Relaxed structures from a DFT study of the aqueous cleavage of the Si-H bond of Si(SiH3)(SnH3)(OH)-H (a cluster model of SiGeSn) by water; 3 further explicit waters

They can include metastable forms and fragments. Learned potentials proposed many of the starting structures.

The reactants' complex (16 H, 5 O, 2 Si and 1 Sn atoms, singlet), relaxed in B3LYP-D4 in a continuum of water:
24
pbc="F F F"
O 0.515 1.22 1.16
Si 0.135 1.812 -0.353
Si -2.135 1.439 -0.835
Sn 1.626 0.741 -2.181
H 0.378 3.283 -0.36
O 2.41 -0.609 1.258
O -1.548 -2.259 0.903
O -1.349 -0.15 2.633
O 1.009 -2.54 -0.037
H 3.142 -0.353 0.677
H -3.025 1.95 0.244
H -2.408 -0.011 -1.018
H -2.475 2.144 -2.101
H 3.272 0.647 -1.694
H 1.115 -0.855 -2.571
H 1.563 1.658 -3.634
H 1.949 -1.35 0.78
H 1.272 0.562 1.224
H -1.539 -1.49 1.528
H -2.124 -1.979 0.176
H -2.147 0.392 2.728
H -0.702 0.422 2.155
H 0.994 -2.237 -0.959
H 0.073 -2.44 0.276

The products' complex (16 H, 5 O, 2 Si and 1 Sn atoms, singlet), relaxed in B3LYP-D4 in a continuum of water:
24
pbc="F F F"
O -1.77 -0.055 -1.288
Si -0.114 -0.01 -1.287
Si 0.559 -0.731 -3.416
Sn 0.767 -1.548 0.62
H 4.085 0.067 -1.021
O -2.943 -0.179 1.173
O 0.643 2.512 1.372
O 0.477 1.519 -1.101
O -1.014 0.932 2.854
H -2.237 -0.085 -0.416
H 0.025 0.154 -4.488
H 2.042 -0.74 -3.513
H 0.069 -2.113 -3.667
H 1.759 -0.726 1.761
H -0.511 -2.28 1.515
H 1.72 -2.845 0.002
H -3.812 0.248 1.248
H -1.699 0.526 2.275
H 1.538 2.372 1.718
H -3.097 -1.108 1.413
H 0.55 1.899 -0.18
H 3.4 0.074 -0.69
H -0.497 0.181 3.185
H 0.059 1.936 1.931

An intermediate (16 H, 5 O, 2 Si and 1 Sn atoms, singlet), relaxed in B3LYP-D4 in a continuum of water:
24
pbc="F F F"
O 0.791 0.44 1.688
Si 0.662 0.734 0.026
Si -1.365 0.296 -1.061
Sn 0.031 3.401 0.302
H 1.855 1.072 -0.786
O -0.26 -3.023 0.879
O 1.759 -1.759 -2.703
O -1.147 -1.268 2.753
O 1.306 -1.146 -0.137
H 0.694 1.225 2.247
H -2.477 0.468 -0.086
H -1.55 1.306 -2.14
H -1.496 -1.06 -1.666
H -1.628 3.885 0.562
H 0.439 4.358 -1.103
H 0.834 4.303 1.568
H -0.951 -3.258 0.24
H -0.717 -2.482 1.572
H 1.493 -1.389 -1.087
H 2.499 -1.251 -3.071
H -2.008 -0.863 2.566
H -0.485 -0.612 2.438
H 0.992 -1.498 -3.239
H 0.727 -1.881 0.237

A reactant or product on its own (8 H, 2 O, 2 Si and 1 Sn atoms, singlet), relaxed in B3LYP-D4 in a continuum of water:
13
pbc="F F F"
O -1.554 1.112 -0.829
Si -0.38 0.481 0.168
O -0.601 0.96 1.746
Si 1.627 1.487 -0.514
Sn -0.4 -2.11 0.021
H -2.427 0.689 -0.855
H -1.259 0.499 2.291
H 1.532 2.971 -0.45
H 1.939 1.087 -1.911
H 2.737 1.04 0.368
H -1.876 -2.762 0.619
H 0.876 -2.799 0.945
H -0.215 -2.656 -1.598
